Relaxed structures: Fd-3m NdMg2(110) on F-43m AlSb(110)

1 cell of NdMg2(110) on 2 of AlSb(110), with [1-10] along [001]; the film is strained by +0.8% and +0.8% in the plane and −0.5% along its normal. The learned potential PET-MAD placed the film on the substrate, for up to three pairs of terminations. DFT then relaxed up to 6 Å on each side of the interface, with the rest of the substrate held and the rest of the film rigid, and the same atoms of each slab alone.

The interface (22 Al, 16 Mg, 8 Nd and 22 Sb atoms), relaxed in r2SCAN+rVV10:
68
Lattice="0 6.1652 0 -8.7189 0 0 0 0 48" pbc="T T F"
Sb -6.543 1.735 6.701
Sb -2.184 1.735 6.701
Al -4.366 0.486 7.511
Al -0.007 0.486 7.511
Al -6.537 3.056 9.028
Al -2.177 3.056 9.028
Sb -8.717 4.606 9.167
Sb -4.357 4.606 9.167
Al -4.36 0.02 11.326
Al -0.001 0.02 11.326
Sb -6.538 1.57 11.281
Sb -2.178 1.57 11.281
Al -6.539 3.083 13.484
Al -2.18 3.083 13.484
Sb -4.359 4.624 13.484
Sb 0 4.624 13.484
Al -4.359 0 15.663
Al 0 0 15.663
Sb -6.539 1.541 15.663
Sb -2.18 1.541 15.663
Al -6.539 3.083 17.843
Al -2.18 3.083 17.843
Sb -4.359 4.624 17.843
Sb 0 4.624 17.843
Al -4.359 0 20.023
Al 0 0 20.023
Sb -6.539 1.541 20.023
Sb -2.18 1.541 20.023
Al -6.539 3.083 22.203
Al -2.18 3.083 22.203
Sb -4.359 4.624 22.203
Sb 0 4.624 22.203
Al -4.321 0.085 24.295
Sb -6.59 1.468 24.294
Al -0.036 6.092 24.447
Sb -2.127 1.575 24.451
Al -6.624 3.137 26.322
Sb -4.346 4.52 26.272
Al -2.166 3.045 26.728
Sb -0.028 4.698 26.769
Sb -6.397 1.648 28.505
Al -4.781 5.714 28.531
Sb -2.388 2.143 29.275
Al -7.601 5.44 29.253
Nd -2.005 5.265 30.359
Mg -5.212 3.776 30.539
Nd -8.335 2.249 30.831
Mg -5.065 0.707 30.964
Mg -2.975 2.309 32.215
Mg -7.411 5.319 32.173
Mg -0.868 0.686 33.72
Mg -0.85 3.796 33.736
Nd -6.253 2.252 33.759
Nd -4.061 5.298 33.789
Mg -3.01 2.233 35.267
Mg -7.403 5.331 35.251
Mg -5.22 0.7 36.787
Nd -8.476 2.243 36.812
Mg -5.219 3.782 36.788
Nd -1.963 5.322 36.81
Mg -3.063 2.24 38.317
Mg -7.38 5.32 38.322
Nd -6.303 2.235 39.837
Nd -4.145 5.328 39.838
Mg -0.864 0.698 39.87
Mg -0.863 3.782 39.866
Mg -3.193 2.238 41.323
Mg -7.253 5.317 41.322

The strained slab of Fd-3m NdMg2(110) alone (16 Mg and 8 Nd atoms), relaxed in r2SCAN+rVV10:
24
Lattice="0 6.1652 0 -8.7189 0 0 0 0 24" pbc="T T F"
Mg -5.23 0.691 6.784
Mg -5.23 3.774 6.784
Nd -8.412 2.233 6.934
Nd -2.049 5.314 6.936
Mg -2.987 2.232 8.101
Mg -7.474 5.316 8.1
Mg -0.87 0.692 9.741
Nd -6.298 2.231 9.678
Mg -0.87 3.774 9.741
Nd -4.164 5.317 9.681
Mg -3.058 2.233 11.206
Mg -7.401 5.315 11.208
Mg -5.23 0.692 12.735
Mg -5.229 3.775 12.737
Nd -8.486 2.235 12.76
Nd -1.973 5.314 12.758
Mg -3.073 2.232 14.265
Mg -7.39 5.312 14.27
Mg -0.874 0.69 15.818
Nd -6.313 2.227 15.785
Mg -0.873 3.774 15.815
Nd -4.155 5.32 15.787
Mg -3.203 2.23 17.271
Mg -7.263 5.309 17.27

The interface (22 Al, 16 Mg, 8 Nd and 22 Sb atoms), relaxed in r2SCAN+rVV10:
68
Lattice="0 6.1652 0 -8.7189 0 0 0 0 48" pbc="T T F"
Sb -6.543 1.735 6.539
Sb -2.184 1.735 6.539
Al -4.366 0.486 7.349
Al -0.007 0.486 7.349
Al -6.537 3.056 8.867
Al -2.177 3.056 8.867
Sb -8.717 4.606 9.005
Sb -4.357 4.606 9.005
Sb -6.538 1.57 11.12
Sb -2.178 1.57 11.12
Al -4.36 0.02 11.165
Al -0.001 0.02 11.165
Al -6.539 3.083 13.322
Al -2.18 3.083 13.322
Sb -4.359 4.624 13.322
Sb 0 4.624 13.322
Al -4.359 0 15.502
Al 0 0 15.502
Sb -6.539 1.541 15.502
Sb -2.18 1.541 15.502
Al -6.539 3.083 17.681
Al -2.18 3.083 17.681
Sb -4.359 4.624 17.681
Sb 0 4.624 17.681
Al -4.359 0 19.861
Al 0 0 19.861
Sb -6.539 1.541 19.861
Sb -2.18 1.541 19.861
Al -6.539 3.083 22.041
Al -2.18 3.083 22.041
Sb -4.359 4.624 22.041
Sb 0 4.624 22.041
Al -4.337 0.004 24.212
Sb -6.545 1.496 24.175
Sb -2.165 1.549 24.198
Al -0.013 6.135 24.264
Al -6.581 3.109 26.265
Al -2.119 3.099 26.356
Sb -4.377 4.611 26.399
Sb -8.694 4.69 26.543
Sb -2.019 1.231 28.303
Sb -6.608 1.68 28.504
Al -4.481 6.116 28.665
Al -8.46 5.801 29.13
Mg -3.475 3.391 29.385
Nd -0.182 2.933 30.55
Mg -5.758 4.608 30.913
Mg -5.644 1.519 31.16
Nd -2.504 6.072 31.157
Mg -7.977 6.098 32.322
Mg -3.486 3.045 32.446
Mg -1.326 1.492 33.963
Nd -6.845 3.04 33.982
Mg -1.311 4.551 33.994
Nd -4.667 6.14 33.999
Mg -3.51 3.023 35.469
Mg -7.87 6.106 35.469
Mg -5.671 1.489 37.001
Nd -0.226 3.028 37.023
Mg -5.67 4.559 37.004
Nd -2.464 6.108 37.108
Mg -7.801 6.105 38.516
Mg -3.513 3.025 38.635
Nd -6.751 3.022 40.034
Nd -4.548 6.112 39.957
Mg -1.24 1.482 40.054
Mg -1.242 4.572 40.055
Mg -7.635 6.109 41.498

The strained slab of Fd-3m NdMg2(110) alone (16 Mg and 8 Nd atoms), relaxed in r2SCAN+rVV10:
24
Lattice="0 6.1652 0 -8.7189 0 0 0 0 25.6" pbc="T T F"
Mg -3.296 3.025 6.833
Mg -5.642 1.487 8.224
Mg -5.642 4.565 8.225
Nd -2.425 6.108 8.33
Nd -0.182 3.027 8.478
Mg -7.832 6.109 9.689
Mg -3.44 3.026 9.799
Nd -4.53 6.11 11.218
Mg -1.287 1.467 11.306
Nd -6.738 3.024 11.25
Mg -1.287 4.586 11.306
Mg -3.476 3.026 12.786
Mg -7.836 6.108 12.786
Mg -5.637 1.492 14.318
Nd -0.192 3.03 14.34
Mg -5.637 4.561 14.321
Nd -2.43 6.11 14.424
Mg -7.767 6.108 15.833
Mg -3.479 3.028 15.952
Nd -4.514 6.114 17.274
Mg -1.206 1.484 17.371
Nd -6.717 3.025 17.351
Mg -1.208 4.574 17.372
Mg -7.601 6.112 18.815

The interface (22 Al, 16 Mg, 8 Nd and 22 Sb atoms), relaxed in r2SCAN+rVV10:
68
Lattice="0 6.1652 0 -8.7189 0 0 0 0 48" pbc="T T F"
Sb -6.543 1.735 7.152
Sb -2.184 1.735 7.152
Al -4.366 0.486 7.963
Al -0.007 0.486 7.963
Al -6.537 3.056 9.48
Al -2.177 3.056 9.48
Sb -8.717 4.606 9.619
Sb -4.357 4.606 9.619
Sb -6.538 1.57 11.733
Sb -2.178 1.57 11.733
Al -4.36 0.02 11.778
Al -0.001 0.02 11.778
Al -6.539 3.083 13.935
Al -2.18 3.083 13.935
Sb -4.359 4.624 13.935
Sb 0 4.624 13.935
Al -4.359 0 16.115
Al 0 0 16.115
Sb -6.539 1.541 16.115
Sb -2.18 1.541 16.115
Al -6.539 3.083 18.295
Al -2.18 3.083 18.295
Sb -4.359 4.624 18.295
Sb 0 4.624 18.295
Al -4.359 0 20.474
Al 0 0 20.474
Sb -6.539 1.541 20.474
Sb -2.18 1.541 20.474
Al -6.539 3.083 22.654
Al -2.18 3.083 22.654
Sb -4.359 4.624 22.654
Sb 0 4.624 22.654
Al -4.414 0.003 24.844
Al -0.03 0.005 24.811
Sb -6.584 1.54 24.804
Sb -2.211 1.524 24.833
Al -6.576 3.021 27.004
Al -2.161 3.102 26.973
Sb -4.334 4.634 27.037
Sb -0.022 4.706 27.023
Sb -6.063 1.247 29.056
Al -5.871 4.525 29.307
Sb -2.041 2.113 29.434
Al -0.025 5.997 29.47
Mg -3.447 5.763 30.031
Mg -7.957 2.892 30.319
Nd -4.481 2.759 31.636
Mg -1.325 4.285 31.849
Nd -6.795 5.819 31.871
Mg -1.232 1.144 32.035
Mg -7.791 2.77 33.332
Mg -3.521 5.81 33.266
Mg -5.64 1.199 34.856
Nd -2.386 2.729 34.882
Mg -5.639 4.273 34.877
Nd -0.228 5.816 34.95
Mg -7.827 2.72 36.371
Mg -3.468 5.803 36.371
Mg -1.289 1.18 37.87
Mg -1.289 4.264 37.873
Nd -4.493 2.722 37.982
Nd -6.803 5.805 37.984
Mg -7.891 2.722 39.494
Mg -3.403 5.804 39.503
Nd -0.136 5.807 40.747
Mg -5.646 1.184 40.847
Nd -2.435 2.719 40.754
Mg -5.648 4.268 40.842

The strained slab of Fd-3m NdMg2(110) alone (16 Mg and 8 Nd atoms), relaxed in r2SCAN+rVV10:
24
Lattice="0 6.1652 0 -8.7189 0 0 0 0 24" pbc="T T F"
Mg -7.569 2.74 6.781
Mg -3.755 5.824 6.781
Mg -1.302 1.199 8.137
Mg -1.302 4.282 8.138
Nd -4.542 2.741 8.428
Nd -6.782 5.822 8.427
Mg -7.861 2.741 9.768
Mg -3.462 5.823 9.768
Nd -2.323 2.741 11.233
Nd -0.281 5.824 11.235
Mg -5.661 1.199 11.346
Mg -5.662 4.282 11.346
Mg -7.84 2.74 12.802
Mg -3.48 5.823 12.802
Mg -1.302 1.2 14.301
Mg -1.302 4.284 14.304
Nd -4.506 2.742 14.413
Nd -6.816 5.825 14.414
Mg -7.904 2.742 15.924
Mg -3.416 5.824 15.933
Nd -2.448 2.739 17.184
Nd -0.149 5.827 17.177
Mg -5.659 1.204 17.277
Mg -5.661 4.288 17.272
